Relaxed structures: AgMg(110) on NbC(110) (rock salt structure)

The metal film is strained to fit the substrate, and the learned potential PET-MAD placed it. DFT then relaxed the substrate's upper half and the film's two nearest planes, with the rest of the film rigid.

The interface (12 Ag, 18 C, 12 Mg and 18 Nb atoms), relaxed in r2SCAN+rVV10:
60
Lattice="3.1645 4.4753 0 -6.3291 4.4753 0 0 0 28.6478" pbc="T T F"
C -4.747 4.476 5.5
C -1.582 4.476 5.5
C 1.582 4.476 5.5
Nb -1.582 2.238 5.678
Nb 1.582 2.238 5.678
Nb -1.582 6.713 5.678
Nb 0 0 6.979
C -3.164 2.238 7.043
C 0 2.238 7.043
Nb -3.165 4.476 6.979
Nb 0 4.476 6.979
C -3.164 6.713 7.043
Nb -1.582 2.238 8.652
Nb 1.582 2.238 8.652
C -4.747 4.475 8.652
C -1.582 4.475 8.652
C 1.582 4.475 8.652
Nb -1.582 6.713 8.652
C -3.166 2.241 10.222
C -0.001 2.241 10.224
C -3.166 6.717 10.223
Nb -0.001 0.004 10.264
Nb -3.165 4.48 10.258
Nb 0 4.479 10.26
C -4.749 4.473 11.837
C -1.584 4.475 11.834
C 1.581 4.475 11.84
Nb -1.585 2.238 11.861
Nb 1.581 2.236 11.863
Nb -1.586 6.711 11.864
Nb -3.17 4.471 13.245
Nb -0.002 4.479 13.251
Nb 3.161 4.472 13.259
C -0.009 2.235 13.423
C -3.169 6.714 13.436
C -0.008 6.71 13.432
Mg 1.553 2.211 15.021
Mg -1.6 2.31 15.026
Mg -1.602 6.666 15.061
Ag -3.365 4.475 16.115
Ag 0.089 4.477 16.151
Ag 2.997 4.467 16.162
Ag -2.785 2.445 17.848
Ag -3.756 6.434 17.986
Mg -0.106 2.228 18.165
Mg -1.487 4.981 18.338
Mg -5.045 3.89 18.39
Ag 1.492 4.464 18.546
Ag 0.415 0.736 20.724
Mg 1.997 2.974 20.724
Ag -0.64 3.72 20.724
Mg -3.277 4.465 20.724
Mg 0.942 5.957 20.724
Ag -1.695 6.703 20.724
Mg -0.113 2.228 23.049
Ag -2.75 2.974 23.049
Ag 1.469 4.465 23.049
Mg -1.168 5.211 23.049
Ag -3.805 5.957 23.049
Mg -2.223 8.195 23.049

The strained film alone (12 Ag and 12 Mg atoms), relaxed in r2SCAN+rVV10:
24
Lattice="3.1645 4.4753 0 -6.3291 4.4753 0 0 0 28.6478" pbc="T T F"
Mg 1.514 2.265 15.44
Mg -1.668 2.419 15.416
Mg -1.7 6.704 15.672
Ag 0.056 4.514 16.016
Ag 3 4.588 16.015
Ag -3.349 4.507 16.107
Ag -2.835 2.543 18.069
Mg -0.116 2.231 18.234
Ag -3.736 6.337 18.206
Mg -1.417 4.96 18.334
Mg -5.149 3.923 18.357
Ag 1.481 4.46 18.465
Ag 0.415 0.736 20.724
Mg 1.997 2.974 20.724
Ag -0.64 3.72 20.724
Mg -3.277 4.465 20.724
Mg 0.942 5.957 20.724
Ag -1.695 6.703 20.724
Mg -0.113 2.228 23.049
Ag -2.75 2.974 23.049
Ag 1.469 4.465 23.049
Mg -1.168 5.211 23.049
Ag -3.805 5.957 23.049
Mg -2.223 8.195 23.049

The substrate's slab alone (18 C and 18 Nb atoms), relaxed in r2SCAN+rVV10:
36
Lattice="3.1645 4.4753 0 -6.3291 4.4753 0 0 0 28.6478" pbc="T T F"
C -4.747 4.476 5.5
C -1.582 4.476 5.5
C 1.582 4.476 5.5
Nb -1.582 2.238 5.678
Nb 1.582 2.238 5.678
Nb -1.582 6.713 5.678
Nb 0 0 6.979
C -3.164 2.238 7.043
C 0 2.238 7.043
Nb -3.165 4.476 6.979
Nb 0 4.476 6.979
C -3.164 6.713 7.043
Nb -1.582 2.238 8.652
Nb 1.582 2.238 8.652
C -4.747 4.475 8.652
C -1.582 4.475 8.652
C 1.582 4.475 8.652
Nb -1.582 6.713 8.652
C -3.165 2.238 10.225
C 0 2.238 10.225
C -3.164 6.713 10.225
Nb 0 0 10.257
Nb -3.165 4.476 10.257
Nb 0 4.476 10.257
Nb -1.583 2.238 11.911
Nb 1.582 2.238 11.911
C -4.747 4.475 11.853
C -1.582 4.475 11.853
C 1.582 4.475 11.853
Nb -1.582 6.713 11.911
Nb 0 0 13.218
Nb -3.165 4.475 13.218
Nb 0 4.475 13.218
C -3.165 2.238 13.39
C 0 2.238 13.39
C -3.165 6.713 13.39

The strained film alone (12 Ag and 12 Mg atoms), relaxed in r2SCAN+rVV10:
24
Lattice="3.1645 4.4753 0 -6.3291 4.4753 0 0 0 28.6478" pbc="T T F"
Mg -3.862 2.921 15.132
Mg 0.358 4.413 15.132
Mg -4.917 5.905 15.132
Ag -1.224 2.175 15.509
Ag -2.278 5.159 15.509
Ag -3.333 8.142 15.509
Ag 0.886 2.923 17.616
Ag -4.388 4.414 17.616
Ag -0.169 5.906 17.616
Mg -0.696 0.683 17.81
Mg -1.751 3.667 17.81
Mg -2.805 6.65 17.81
Ag -1.224 2.175 20.13
Mg -3.861 2.921 20.13
Mg 0.358 4.412 20.13
Ag -2.279 5.158 20.13
Mg -4.916 5.904 20.13
Ag -3.334 8.142 20.13
Mg -0.697 0.683 22.455
Ag 0.885 2.921 22.455
Mg -1.752 3.667 22.455
Ag -4.389 4.412 22.455
Ag -0.17 5.904 22.455
Mg -2.807 6.65 22.455
